Relaxed structures: F-43m CdSe(111)A on R-3m Bi4Te3(10-14)

8 cells of CdSe(111)A on 2 of Bi4Te3(10-14), with [10-1] along [1-210]; the film is strained by +3.1% and +1.1% in the plane and −1.7% along its normal. The learned potential PET-MAD placed the film on the substrate, for up to three pairs of terminations. DFT then relaxed up to 6 Å on each side of the interface, with the rest of the substrate held and the rest of the film rigid, and the same atoms of each slab alone.

The interface (56 Bi, 56 Cd, 56 Se and 42 Te atoms), relaxed in r2SCAN+rVV10:
210
Lattice="8.9078 0 0 0 15.1251 0 0 0 64" pbc="T T F"
Bi 2.225 0.629 7.538
Bi 6.679 0.629 7.538
Te 4.45 2.676 7.551
Te 8.904 2.676 7.551
Bi 2.224 4.865 8.62
Bi 6.677 4.865 8.62
Te 0.003 7.001 8.869
Te 4.457 7.001 8.869
Bi 2.225 9.457 9.58
Bi 6.679 9.457 9.58
Te 0 11.481 10.04
Te 4.454 11.481 10.04
Bi 2.23 14.61 10.316
Bi 6.684 14.61 10.316
Bi 0.003 1.409 11.13
Bi 4.457 1.409 11.13
Te 2.227 4.144 11.471
Te 6.681 4.144 11.471
Bi 4.452 6.239 12.024
Bi 8.905 6.239 12.024
Te 2.228 8.551 12.514
Te 6.681 8.551 12.514
Bi 0 10.892 13.085
Bi 4.454 10.892 13.085
Te 2.227 12.925 13.717
Te 6.681 12.925 13.717
Bi 0 0.67 14.046
Bi 4.454 0.67 14.046
Bi 2.227 2.652 14.697
Bi 6.681 2.652 14.697
Te 0 5.521 15.027
Te 4.454 5.521 15.027
Bi 2.227 7.554 15.659
Bi 6.681 7.554 15.659
Te 0 9.879 16.185
Te 4.454 9.879 16.185
Bi 2.227 12.204 16.712
Bi 6.681 12.204 16.712
Te 0 14.237 17.344
Te 4.454 14.237 17.344
Bi 2.227 1.981 17.674
Bi 6.681 1.981 17.674
Bi 0 3.963 18.324
Bi 4.454 3.963 18.324
Te 2.227 6.833 18.654
Te 6.681 6.833 18.654
Bi 0 8.866 19.286
Bi 4.454 8.866 19.286
Te 2.227 11.19 19.813
Te 6.681 11.19 19.813
Bi 0 13.515 20.339
Bi 4.454 13.515 20.339
Te 2.227 0.423 20.971
Te 6.681 0.423 20.971
Bi 0 3.293 21.301
Bi 4.454 3.293 21.301
Bi 2.227 5.275 21.952
Bi 6.681 5.275 21.952
Te 0 8.144 22.281
Te 4.454 8.144 22.281
Bi 2.227 10.177 22.913
Bi 6.681 10.177 22.913
Te 0 12.502 23.44
Te 4.454 12.502 23.44
Bi 2.227 14.827 23.967
Bi 6.681 14.827 23.967
Te 0 1.735 24.599
Te 4.454 1.735 24.599
Bi 2.227 4.604 24.928
Bi 6.681 4.604 24.928
Bi 0 6.586 25.579
Bi 4.454 6.586 25.579
Te 2.227 9.456 25.909
Te 6.681 9.456 25.909
Bi 0 11.489 26.541
Bi 4.454 11.489 26.541
Te 2.253 13.847 27.022
Te 6.703 13.761 27.148
Bi 0.107 1.031 27.705
Bi 4.37 1.004 27.723
Te 2.252 3.008 28.249
Te 6.7 3.037 28.346
Bi 0.064 5.811 28.502
Bi 4.377 5.857 28.489
Bi 6.705 7.691 29.192
Bi 2.19 7.899 29.2
Te 4.457 10.771 29.498
Te 8.902 10.793 29.512
Bi 6.598 12.759 29.998
Bi 2.179 12.809 30.24
Te 0.022 15.099 30.717
Te 4.536 15.111 30.802
Bi 6.697 2.389 31.215
Bi 2.14 1.783 31.685
Te 4.451 4.376 31.839
Te 0.159 4.227 31.923
Bi 6.561 6.538 31.971
Bi 2.386 6.973 32.096
Se 4.676 8.551 32.403
Se 1.95 11.841 32.752
Cd 1.894 0.591 34.317
Cd 1.497 8 34.647
Cd 3.896 11.743 34.602
Cd 4.083 4.254 34.718
Cd 8.59 4.307 34.719
Cd 8.848 11.834 34.675
Cd 5.81 8.195 34.872
Cd 6.277 0.366 35.208
Se 6.334 10.779 35.334
Se 8.626 14.391 35.423
Se 6.339 2.976 35.474
Se 8.15 6.841 35.51
Se 3.982 14.329 35.46
Se 1.867 3.045 35.582
Se 3.79 6.714 35.666
Se 1.863 10.367 35.763
Cd 8.5 6.816 38.142
Cd 6.27 10.618 38.053
Cd 4.026 14.378 38.139
Cd 8.502 14.378 38.125
Cd 1.812 3.041 38.197
Cd 6.261 3.048 38.162
Cd 4.034 6.804 38.261
Cd 1.803 10.588 38.353
Se 4.035 1.796 38.982
Se 8.489 1.796 38.982
Se 1.808 5.578 38.982
Se 6.262 5.578 38.982
Se 4.035 9.359 38.982
Se 8.489 9.359 38.982
Se 1.808 13.14 38.982
Se 6.262 13.14 38.982
Cd 4.034 1.778 41.635
Cd 8.488 1.778 41.635
Cd 1.807 5.559 41.635
Cd 6.261 5.559 41.635
Cd 4.034 9.34 41.635
Cd 8.488 9.34 41.635
Cd 1.807 13.122 41.635
Cd 6.261 13.122 41.635
Se 1.808 0.536 42.449
Se 6.262 0.536 42.449
Se 4.035 4.317 42.449
Se 8.489 4.317 42.449
Se 1.808 8.099 42.449
Se 6.262 8.099 42.449
Se 4.035 11.88 42.449
Se 8.489 11.88 42.449
Cd 1.807 0.517 45.102
Cd 6.261 0.517 45.102
Cd 4.034 4.299 45.102
Cd 8.488 4.299 45.102
Cd 1.807 8.08 45.102
Cd 6.261 8.08 45.102
Cd 4.034 11.861 45.102
Cd 8.488 11.861 45.102
Se 1.808 3.057 45.917
Se 6.262 3.057 45.917
Se 4.035 6.838 45.917
Se 8.489 6.838 45.917
Se 1.808 10.619 45.917
Se 6.262 10.619 45.917
Se 4.035 14.401 45.917
Se 8.489 14.401 45.917
Cd 1.807 3.038 48.569
Cd 6.261 3.038 48.569
Cd 4.034 6.819 48.569
Cd 8.488 6.819 48.569
Cd 1.807 10.601 48.569
Cd 6.261 10.601 48.569
Cd 4.034 14.382 48.569
Cd 8.488 14.382 48.569
Se 4.035 1.796 49.384
Se 8.489 1.796 49.384
Se 1.808 5.578 49.384
Se 6.262 5.578 49.384
Se 4.035 9.359 49.384
Se 8.489 9.359 49.384
Se 1.808 13.14 49.384
Se 6.262 13.14 49.384
Cd 4.028 1.812 52.02
Cd 8.48 1.826 52.044
Cd 1.784 5.58 52.044
Cd 6.27 5.584 52.043
Cd 4.026 9.388 52.044
Cd 8.482 9.375 52.02
Cd 1.816 13.146 52.043
Cd 6.237 13.143 52.044
Se 8.479 4.351 52.823
Se 4.025 11.914 52.823
Se 1.791 0.567 52.865
Se 6.262 0.564 52.867
Se 4.027 4.365 52.861
Se 1.808 8.126 52.867
Se 6.245 8.13 52.865
Se 8.481 11.928 52.861
Cd 2.277 0.856 55.451
Cd 5.779 0.85 55.453
Cd 4.028 3.848 55.459
Cd 8.48 4.361 55.489
Cd 1.325 8.413 55.453
Cd 6.731 8.419 55.451
Cd 8.482 11.411 55.459
Cd 4.026 11.924 55.489
Se 1.762 3.158 56.491
Se 6.292 3.153 56.49
Se 8.479 6.844 56.501
Se 1.838 10.716 56.49
Se 6.215 10.72 56.491
Se 4.025 14.407 56.501

The strained slab of F-43m CdSe(111)A alone (56 Cd and 56 Se atoms), relaxed in r2SCAN+rVV10:
112
Lattice="8.9078 0 0 0 15.1251 0 0 0 38.4" pbc="T T F"
Se 3.472 8.849 7.263
Se 1.213 12.976 7.31
Cd 2.957 11.245 8.137
Cd 5.343 8.625 9.089
Cd 1.777 14.754 9.185
Cd 1.844 8.027 9.289
Cd 8.544 11.881 9.253
Cd 6.083 0.521 10.043
Cd 8.797 4.381 9.969
Se 8.411 6.888 9.963
Se 6.196 10.865 9.973
Se 1.819 2.666 10.096
Se 6.371 3.093 10.14
Cd 3.961 4.115 10.054
Se 4.094 14.082 10.114
Se 3.979 6.661 10.293
Se 1.63 10.47 10.341
Se 8.331 14.406 10.306
Cd 6.31 10.592 12.602
Cd 8.517 6.863 12.656
Cd 4.042 14.333 12.746
Cd 1.824 3.001 12.819
Cd 6.286 3.034 12.871
Cd 4.055 6.821 12.914
Cd 1.832 10.575 12.909
Cd 8.509 14.339 12.91
Se 4.054 1.781 13.617
Se 8.508 1.781 13.617
Se 1.827 5.563 13.617
Se 6.281 5.563 13.617
Se 4.054 9.344 13.617
Se 8.508 9.344 13.617
Se 1.827 13.125 13.617
Se 6.281 13.125 13.617
Cd 4.053 1.763 16.269
Cd 8.507 1.763 16.269
Cd 1.826 5.544 16.269
Cd 6.28 5.544 16.269
Cd 4.053 9.325 16.269
Cd 8.507 9.325 16.269
Cd 1.826 13.107 16.269
Cd 6.28 13.107 16.269
Se 1.827 0.521 17.084
Se 6.281 0.521 17.084
Se 4.054 4.302 17.084
Se 8.508 4.302 17.084
Se 1.827 8.084 17.084
Se 6.281 8.084 17.084
Se 4.054 11.865 17.084
Se 8.508 11.865 17.084
Cd 1.826 0.502 19.737
Cd 6.28 0.502 19.737
Cd 4.053 4.284 19.737
Cd 8.507 4.284 19.737
Cd 1.826 8.065 19.737
Cd 6.28 8.065 19.737
Cd 4.053 11.846 19.737
Cd 8.507 11.846 19.737
Se 1.827 3.042 20.551
Se 6.281 3.042 20.551
Se 4.054 6.823 20.551
Se 8.508 6.823 20.551
Se 1.827 10.604 20.551
Se 6.281 10.604 20.551
Se 4.054 14.386 20.551
Se 8.508 14.386 20.551
Cd 1.826 3.023 23.204
Cd 6.28 3.023 23.204
Cd 4.053 6.804 23.204
Cd 8.507 6.804 23.204
Cd 1.826 10.586 23.204
Cd 6.28 10.586 23.204
Cd 4.053 14.367 23.204
Cd 8.507 14.367 23.204
Se 4.054 1.781 24.019
Se 8.508 1.781 24.019
Se 1.827 5.563 24.019
Se 6.281 5.563 24.019
Se 4.054 9.344 24.019
Se 8.508 9.344 24.019
Se 1.827 13.125 24.019
Se 6.281 13.125 24.019
Cd 4.047 1.797 26.654
Cd 8.499 1.811 26.678
Cd 1.802 5.565 26.679
Cd 6.289 5.569 26.678
Cd 4.045 9.373 26.678
Cd 8.501 9.36 26.654
Cd 1.835 13.132 26.678
Cd 6.256 13.128 26.679
Se 6.281 0.549 27.502
Se 1.81 0.552 27.5
Se 8.498 4.336 27.458
Se 4.046 4.35 27.496
Se 1.827 8.111 27.502
Se 6.264 8.115 27.5
Se 4.044 11.899 27.458
Se 8.5 11.913 27.496
Cd 2.296 0.841 30.086
Cd 5.798 0.835 30.087
Cd 4.047 3.833 30.094
Cd 8.499 4.346 30.124
Cd 1.344 8.398 30.087
Cd 6.75 8.404 30.086
Cd 8.501 11.396 30.094
Cd 4.045 11.909 30.124
Se 1.781 3.143 31.126
Se 6.311 3.138 31.124
Se 8.498 6.829 31.136
Se 1.857 10.701 31.124
Se 6.234 10.706 31.126
Se 4.044 14.392 31.136

The interface (56 Bi, 56 Cd, 56 Se and 42 Te atoms), relaxed in r2SCAN+rVV10:
210
Lattice="8.9078 0 0 0 15.1251 0 0 0 64" pbc="T T F"
Bi 2.225 0.629 7.729
Bi 6.679 0.629 7.729
Te 4.45 2.676 7.742
Te 8.904 2.676 7.742
Bi 2.224 4.865 8.811
Bi 6.677 4.865 8.811
Te 0.003 7.001 9.06
Te 4.457 7.001 9.06
Bi 2.225 9.457 9.771
Bi 6.679 9.457 9.771
Te 0 11.481 10.231
Te 4.454 11.481 10.231
Bi 2.23 14.61 10.507
Bi 6.684 14.61 10.507
Bi 0.003 1.409 11.321
Bi 4.457 1.409 11.321
Te 2.227 4.144 11.662
Te 6.681 4.144 11.662
Bi 4.452 6.239 12.216
Bi 8.905 6.239 12.216
Te 2.228 8.551 12.706
Te 6.681 8.551 12.706
Bi 0 10.892 13.276
Bi 4.454 10.892 13.276
Te 2.227 12.925 13.908
Te 6.681 12.925 13.908
Bi 0 0.67 14.238
Bi 4.454 0.67 14.238
Bi 2.227 2.652 14.888
Bi 6.681 2.652 14.888
Te 0 5.521 15.218
Te 4.454 5.521 15.218
Bi 2.227 7.554 15.85
Bi 6.681 7.554 15.85
Te 0 9.879 16.377
Te 4.454 9.879 16.377
Bi 2.227 12.204 16.903
Bi 6.681 12.204 16.903
Te 0 14.237 17.535
Te 4.454 14.237 17.535
Bi 2.227 1.981 17.865
Bi 6.681 1.981 17.865
Bi 0 3.963 18.515
Bi 4.454 3.963 18.515
Te 2.227 6.833 18.845
Te 6.681 6.833 18.845
Bi 0 8.866 19.477
Bi 4.454 8.866 19.477
Te 2.227 11.19 20.004
Te 6.681 11.19 20.004
Bi 0 13.515 20.53
Bi 4.454 13.515 20.53
Te 2.227 0.423 21.163
Te 6.681 0.423 21.163
Bi 0 3.293 21.492
Bi 4.454 3.293 21.492
Bi 2.227 5.275 22.143
Bi 6.681 5.275 22.143
Te 0 8.144 22.473
Te 4.454 8.144 22.473
Bi 2.227 10.177 23.105
Bi 6.681 10.177 23.105
Te 0 12.502 23.631
Te 4.454 12.502 23.631
Bi 2.227 14.827 24.158
Bi 6.681 14.827 24.158
Te 0 1.735 24.79
Te 4.454 1.735 24.79
Bi 2.227 4.604 25.12
Bi 6.681 4.604 25.12
Bi 0 6.586 25.77
Bi 4.454 6.586 25.77
Te 2.227 9.456 26.1
Te 6.681 9.456 26.1
Bi 0 11.489 26.732
Bi 4.454 11.489 26.732
Te 2.244 13.778 27.14
Te 6.688 13.778 27.141
Bi 0.008 0.815 27.81
Bi 4.472 0.895 27.817
Te 2.233 2.92 28.289
Te 6.719 2.919 28.334
Bi 4.394 5.933 28.727
Bi 8.855 5.977 28.84
Bi 2.204 7.966 29.391
Bi 6.553 7.94 29.484
Te 4.439 10.739 29.753
Te 8.89 10.755 29.759
Bi 2.2 12.606 30.579
Bi 6.602 12.613 30.597
Te 0.034 15.077 30.825
Te 4.505 15.075 30.938
Bi 2.139 2.147 31.196
Bi 6.819 2.176 31.261
Te 0.109 4.289 31.608
Te 4.539 4.267 31.624
Bi 2.73 7.119 32.318
Bi 5.776 7.123 32.375
Cd 1.894 11.956 33.442
Cd 6.581 11.97 33.477
Cd 4.247 0.464 33.983
Se 2.015 9.262 34.197
Se 6.297 9.356 34.277
Se 1.866 1.573 34.381
Cd 1.727 4.198 34.352
Cd 5.858 4.187 34.388
Cd 8.592 8.162 34.438
Se 8.701 13.195 34.417
Se 6.543 1.683 34.453
Se 4.227 12.971 34.475
Se 8.319 5.553 34.818
Se 3.818 5.678 34.999
Cd 1.926 1.482 37.049
Cd 1.981 9.15 36.981
Cd 6.285 9.177 37.004
Cd 8.621 12.831 36.971
Cd 6.454 1.495 37.12
Cd 4.155 12.968 37.101
Cd 8.478 5.372 37.433
Cd 4.028 5.287 37.562
Se 8.593 10.293 37.87
Se 4.119 10.401 37.924
Se 4.165 2.691 37.971
Se 8.642 2.783 37.966
Se 1.805 6.677 38.02
Se 6.249 6.679 38.014
Se 1.899 14.112 37.958
Se 6.422 14.103 37.957
Cd 4.121 2.788 40.608
Cd 8.575 2.788 40.608
Cd 1.894 6.569 40.608
Cd 6.348 6.569 40.608
Cd 4.121 10.35 40.608
Cd 8.575 10.35 40.608
Cd 1.894 14.132 40.608
Cd 6.348 14.132 40.608
Se 4.121 0.248 41.423
Se 8.575 0.248 41.423
Se 1.894 4.029 41.423
Se 6.348 4.029 41.423
Se 4.121 7.811 41.423
Se 8.575 7.811 41.423
Se 1.894 11.592 41.423
Se 6.348 11.592 41.423
Cd 4.121 0.267 44.076
Cd 8.575 0.267 44.076
Cd 1.894 4.048 44.076
Cd 6.348 4.048 44.076
Cd 4.121 7.829 44.076
Cd 8.575 7.829 44.076
Cd 1.894 11.611 44.076
Cd 6.348 11.611 44.076
Se 1.894 1.509 44.891
Se 6.348 1.509 44.891
Se 4.121 5.29 44.891
Se 8.575 5.29 44.891
Se 1.894 9.071 44.891
Se 6.348 9.071 44.891
Se 4.121 12.853 44.891
Se 8.575 12.853 44.891
Cd 1.894 1.527 47.543
Cd 6.348 1.527 47.543
Cd 4.121 5.309 47.543
Cd 8.575 5.309 47.543
Cd 1.894 9.09 47.543
Cd 6.348 9.09 47.543
Cd 4.121 12.871 47.543
Cd 8.575 12.871 47.543
Se 4.121 2.769 48.358
Se 8.575 2.769 48.358
Se 1.894 6.55 48.358
Se 6.348 6.55 48.358
Se 4.121 10.332 48.358
Se 8.575 10.332 48.358
Se 1.894 14.113 48.358
Se 6.348 14.113 48.358
Cd 4.121 2.788 51.011
Cd 8.575 2.788 51.011
Cd 1.894 6.569 51.011
Cd 6.348 6.569 51.011
Cd 4.121 10.35 51.011
Cd 8.575 10.35 51.011
Cd 1.894 14.132 51.011
Cd 6.348 14.132 51.011
Se 8.575 0.236 51.759
Se 1.899 4.027 51.757
Se 6.342 4.026 51.76
Se 4.121 7.799 51.759
Se 1.888 11.589 51.76
Se 6.352 11.589 51.757
Se 4.12 0.246 51.968
Se 8.574 7.809 51.968
Cd 2.076 4.103 54.386
Cd 6.168 4.082 54.388
Cd 4.118 7.55 54.38
Cd 1.714 11.645 54.388
Cd 6.53 11.666 54.386
Cd 8.572 15.113 54.38
Cd 4.116 0.242 54.678
Cd 8.57 7.805 54.678
Se 1.779 1.517 55.308
Se 6.456 1.507 55.334
Se 8.577 5.147 55.291
Se 2.002 9.069 55.334
Se 6.233 9.079 55.308
Se 4.123 12.71 55.291
Se 4.125 5.222 55.52
Se 8.579 12.785 55.52
Cd 8.572 2.727 56.275
Cd 4.118 10.29 56.275

The strained slab of F-43m CdSe(111)A alone (56 Cd and 56 Se atoms), relaxed in r2SCAN+rVV10:
112
Lattice="8.9078 0 0 0 15.1251 0 0 0 35.84" pbc="T T F"
Cd 4.124 0.558 7.006
Se 1.737 1.518 7.025
Se 6.51 1.518 7.026
Cd 2.057 4.072 7.004
Cd 6.195 4.074 7.005
Se 4.125 5.607 7.039
Cd 8.578 8.121 7.006
Se 2.056 9.081 7.026
Se 6.191 9.08 7.025
Cd 1.743 11.636 7.004
Cd 6.513 11.634 7.004
Se 8.58 13.169 7.039
Se 8.58 5.396 7.059
Se 4.127 12.959 7.059
Cd 1.87 1.574 9.675
Cd 6.374 1.574 9.676
Cd 4.123 5.389 9.686
Cd 8.577 5.37 9.742
Cd 1.919 9.137 9.676
Cd 6.324 9.136 9.676
Cd 4.124 12.932 9.742
Cd 8.578 12.952 9.686
Se 4.121 2.821 10.512
Se 8.576 2.827 10.538
Se 1.894 6.605 10.539
Se 6.352 6.605 10.538
Se 4.122 10.39 10.538
Se 8.575 10.383 10.512
Se 1.898 14.167 10.538
Se 6.348 14.168 10.539
Cd 4.116 2.789 13.178
Cd 8.57 2.789 13.178
Cd 1.889 6.571 13.178
Cd 6.343 6.571 13.178
Cd 4.116 10.352 13.178
Cd 8.57 10.352 13.178
Cd 1.889 14.133 13.178
Cd 6.343 14.133 13.178
Se 4.116 0.25 13.993
Se 8.57 0.25 13.993
Se 1.889 4.031 13.993
Se 6.343 4.031 13.993
Se 4.116 7.813 13.993
Se 8.57 7.813 13.993
Se 1.889 11.594 13.993
Se 6.343 11.594 13.993
Cd 4.116 0.269 16.645
Cd 8.57 0.269 16.645
Cd 1.889 4.05 16.645
Cd 6.343 4.05 16.645
Cd 4.116 7.831 16.645
Cd 8.57 7.831 16.645
Cd 1.889 11.612 16.645
Cd 6.343 11.612 16.645
Se 1.889 1.51 17.46
Se 6.343 1.51 17.46
Se 4.116 5.292 17.46
Se 8.57 5.292 17.46
Se 1.889 9.073 17.46
Se 6.343 9.073 17.46
Se 4.116 12.854 17.46
Se 8.57 12.854 17.46
Cd 1.889 1.529 20.113
Cd 6.343 1.529 20.113
Cd 4.116 5.31 20.113
Cd 8.57 5.31 20.113
Cd 1.889 9.091 20.113
Cd 6.343 9.091 20.113
Cd 4.116 12.873 20.113
Cd 8.57 12.873 20.113
Se 4.116 2.771 20.928
Se 8.57 2.771 20.928
Se 1.889 6.552 20.928
Se 6.343 6.552 20.928
Se 4.116 10.333 20.928
Se 8.57 10.333 20.928
Se 1.889 14.115 20.928
Se 6.343 14.115 20.928
Cd 4.116 2.789 23.58
Cd 8.57 2.789 23.58
Cd 1.889 6.571 23.58
Cd 6.343 6.571 23.58
Cd 4.116 10.352 23.58
Cd 8.57 10.352 23.58
Cd 1.889 14.133 23.58
Cd 6.343 14.133 23.58
Se 8.57 0.238 24.328
Se 1.894 4.028 24.326
Se 6.337 4.028 24.329
Se 4.116 7.801 24.328
Se 1.883 11.59 24.329
Se 6.348 11.591 24.326
Se 4.115 0.248 24.538
Se 8.569 7.81 24.538
Cd 4.113 7.552 26.949
Cd 8.567 15.114 26.949
Cd 2.071 4.105 26.955
Cd 6.163 4.084 26.958
Cd 1.709 11.647 26.958
Cd 6.525 11.667 26.955
Cd 4.111 0.244 27.248
Cd 8.565 7.806 27.248
Se 1.774 1.518 27.878
Se 6.451 1.508 27.903
Se 8.572 5.149 27.86
Se 1.997 9.071 27.903
Se 6.228 9.081 27.878
Se 4.118 12.712 27.86
Se 4.12 5.224 28.09
Se 8.574 12.787 28.09
Cd 8.567 2.729 28.844
Cd 4.113 10.291 28.844
